Relaxed crystal structures

Ba2HgP2 (Ibam), relaxed in r2SCAN:
{"group": "Ibam", "cell": {"a": 13.338, "b": 6.977, "c": 6.701}, "sites": [["Ba", "8j", 0.3602, 0.1886, 0], ["Hg", "4a", 0, 0, 0.25], ["P", "8j", 0.1124, 0.2168, 0]]}

Ba2HgP2 (P4/mbm), relaxed in r2SCAN:
{"group": "P4/mbm", "cell": {"a": 8.24, "c": 4.409}, "sites": [["Ba", "4h", 0.1875, 0.6875, 0.5], ["Hg", "2a", 0, 0, 0], ["P", "4g", 0.4059, 0.9059, 0]]}

RaSn2P2 (P42mc), relaxed in r2SCAN:
{"group": "P4_2mc", "cell": {"a": 8.21, "c": 9.268}, "sites": [["Ra", "2a", 0, 0, 0], ["Ra", "2c", 0, 0.5, 0.0351], ["Sn", "4e", 0.1716, 0.5, 0.6317], ["Sn", "4e", 0.3252, 0.5, 0.3644], ["P", "8f", 0.2306, 0.2367, 0.7613]]}

SrGe2P2 (P42mc), relaxed in r2SCAN:
{"group": "P4_2mc", "cell": {"a": 7.534, "c": 8.319}, "sites": [["Sr", "2a", 0, 0, 0], ["Sr", "2c", 0, 0.5, 0.0288], ["Ge", "4e", 0.1655, 0.5, 0.6186], ["Ge", "4e", 0.3303, 0.5, 0.3665], ["P", "8f", 0.2301, 0.2435, 0.7598]]}

RaSn2P2 (I41/amd), relaxed in r2SCAN:
{"group": "I4_1/amd", "origin": 2, "cell": {"a": 8.158, "c": 18.769}, "sites": [["Ra", "8e", 0, 0.25, 0.4961], ["Sn", "16h", 0, 0.0701, 0.068], ["P", "16g", 0.2751, 0.5251, 0.875]]}

RaSn2P2 (Pnma), relaxed in r2SCAN:
{"group": "Pnma", "cell": {"a": 11.197, "b": 4.181, "c": 12.401}, "sites": [["Ra", "4c", 0.2549, 0.75, 0.3234], ["Sn", "4c", 0.0822, 0.25, 0.0733], ["Sn", "4c", 0.4604, 0.75, 0.0891], ["P", "4c", 0.4888, 0.25, 0.2349], ["P", "4c", 0.2356, 0.75, 0.0523]]}
